Relaxed structures from a DFT study of La in place of Hf paired with a vacancy of O at the 180° domain wall on (010) in polar orthorhombic (Pca21) HfO2

They can include metastable forms and reference structures, such as a clean host or a free molecule. Learned potentials proposed many of the starting structures, and made any amorphous part.

The defect with the wall at one place (Hf55LaO111, charge +1), relaxed in r2SCAN+rVV10:
167
Lattice="5.0433 5.2312 0 -5.0433 5.2312 0 0.0001 0.0002 35.0619" pbc="T T T"
O -1.228 1.368 0.236
O -3.75 6.477 0.235
O 1.294 6.477 0.235
O -1.228 6.599 0.236
Hf 0.075 2.796 1.145
Hf -2.447 5.048 1.144
Hf 2.597 5.048 1.144
Hf 0.075 8.027 1.144
O -3.088 3.277 2.101
O 1.955 3.277 2.102
O -0.567 4.566 2.102
O -0.567 9.797 2.102
O -0.548 1.949 2.881
O -3.07 5.892 2.881
O 1.973 5.893 2.881
O -0.548 7.181 2.881
Hf 0.108 0.173 3.819
Hf 0.108 5.405 3.818
Hf -2.414 7.667 3.818
Hf 2.629 7.667 3.818
O -1.158 3.852 4.774
O -3.68 3.987 4.774
O 1.363 3.988 4.774
O -1.159 9.083 4.774
O -1.151 1.233 5.203
O -1.15 6.464 5.204
O -3.672 6.606 5.204
O 1.372 6.606 5.204
Hf 0.109 2.786 6.125
Hf -2.412 5.053 6.126
Hf 2.632 5.053 6.126
Hf 0.109 8.016 6.128
O -3.084 3.293 7.115
O 1.957 3.294 7.117
O -0.565 4.542 7.119
O -0.562 9.775 7.115
O -0.546 1.932 7.857
O -3.069 5.903 7.857
O 1.977 5.9 7.86
O -0.545 7.164 7.859
Hf 0.13 0.173 8.799
Hf 0.132 5.396 8.804
Hf -2.393 7.667 8.8
Hf 2.655 7.666 8.798
O -1.134 3.838 9.776
O -3.656 3.989 9.77
O 1.383 3.987 9.781
O -1.138 9.082 9.767
O -1.118 1.232 10.204
O -1.121 6.46 10.195
O -3.642 6.607 10.196
O 1.404 6.608 10.198
Hf 0.136 2.776 11.125
Hf -2.387 5.05 11.108
Hf 2.662 5.053 11.116
Hf 0.141 8.027 11.096
O -3.057 3.288 12.121
O 1.991 3.289 12.109
O -0.525 4.542 12.099
O -0.509 9.79 12.095
O -0.519 7.165 12.837
O -0.512 1.936 12.904
O -3.04 5.875 12.851
O 2.016 5.905 12.861
Hf -4.895 5.383 13.814
Hf 0.143 5.44 13.76
Hf -2.349 7.646 13.766
Hf 2.669 7.675 13.802
O -1.121 3.91 14.725
O 1.39 3.984 14.729
O -1.152 9.1 14.675
O -3.642 3.974 14.812
O -1.086 6.457 15.22
O -3.601 6.607 15.177
O 1.433 6.602 15.193
O -1.079 1.313 15.322
Hf 0.226 2.888 15.939
Hf 2.651 5.061 16.146
Hf 0.137 7.991 16.129
Hf -2.37 5.035 16.16
O -0.635 9.702 16.932
O 1.873 3.344 17.18
O -0.572 4.362 17.182
O -3.15 3.374 17.25
O -2.915 6.019 17.814
O 2.256 5.984 17.92
O -0.423 7.163 17.922
La 0.057 0.117 18.82
Hf 0.069 5.359 18.911
Hf -2.39 7.68 18.913
Hf 2.431 7.742 19.048
O -1.157 3.82 19.764
O 1.359 4.037 19.847
O -3.679 3.958 20.017
O -1.223 8.956 20.008
O -1.181 6.387 20.233
O -1.273 1.386 20.309
O 1.405 1.48 20.304
O 1.266 6.58 20.288
Hf 0.077 2.8 21.27
Hf -2.439 5.089 21.316
Hf 2.598 5.061 21.287
Hf 0.066 7.991 21.343
O 1.906 3.327 22.248
O -0.602 4.572 22.188
O -0.587 9.821 22.213
O -3.117 3.29 22.258
O -0.605 1.957 22.988
O -3.151 5.919 22.984
O 1.881 5.924 22.969
O -0.665 7.157 22.992
Hf 0.031 0.187 23.971
Hf 0.033 5.405 23.971
Hf -2.508 7.682 23.979
Hf 2.563 7.67 23.976
O 1.246 3.87 24.879
O -1.269 3.991 24.863
O 3.77 3.988 24.86
O 1.252 9.096 24.872
O 1.279 1.37 25.328
O -1.241 6.484 25.326
O 3.805 6.481 25.329
O 1.276 6.593 25.317
Hf -0.016 2.8 26.272
Hf -2.537 5.054 26.264
Hf 2.508 5.053 26.268
Hf -0.015 8.03 26.262
O -1.892 3.278 27.192
O 3.152 3.278 27.192
O 0.631 4.574 27.2
O 0.628 9.806 27.196
O 0.634 1.952 27.979
O -1.889 5.899 27.978
O 3.156 5.9 27.978
O 0.636 7.182 27.973
Hf -0.013 0.178 28.942
Hf -0.014 5.412 28.942
Hf -2.535 7.672 28.941
Hf 2.508 7.672 28.941
O 1.251 3.861 29.864
O -1.271 3.989 29.863
O 3.772 3.989 29.863
O 1.25 9.092 29.864
O -1.266 1.374 30.302
O -3.786 6.477 30.302
O 1.256 6.478 30.301
O -1.266 6.605 30.302
Hf -0.008 2.794 31.246
Hf -2.53 5.055 31.245
Hf 2.513 5.055 31.245
Hf -0.009 8.026 31.246
O -1.877 3.28 32.187
O -4.398 4.569 32.188
O 0.645 4.569 32.187
O -1.877 8.512 32.188
O 0.658 1.955 32.97
O -1.863 5.893 32.97
O 3.18 5.893 32.97
O 0.659 7.186 32.97
Hf 0.019 0.182 33.92
Hf 0.019 5.413 33.92
Hf -2.503 7.664 33.92
Hf 2.541 7.664 33.92
O -1.2 3.862 34.834
O -3.722 3.984 34.835
O 1.321 3.984 34.835
O -1.2 9.093 34.834
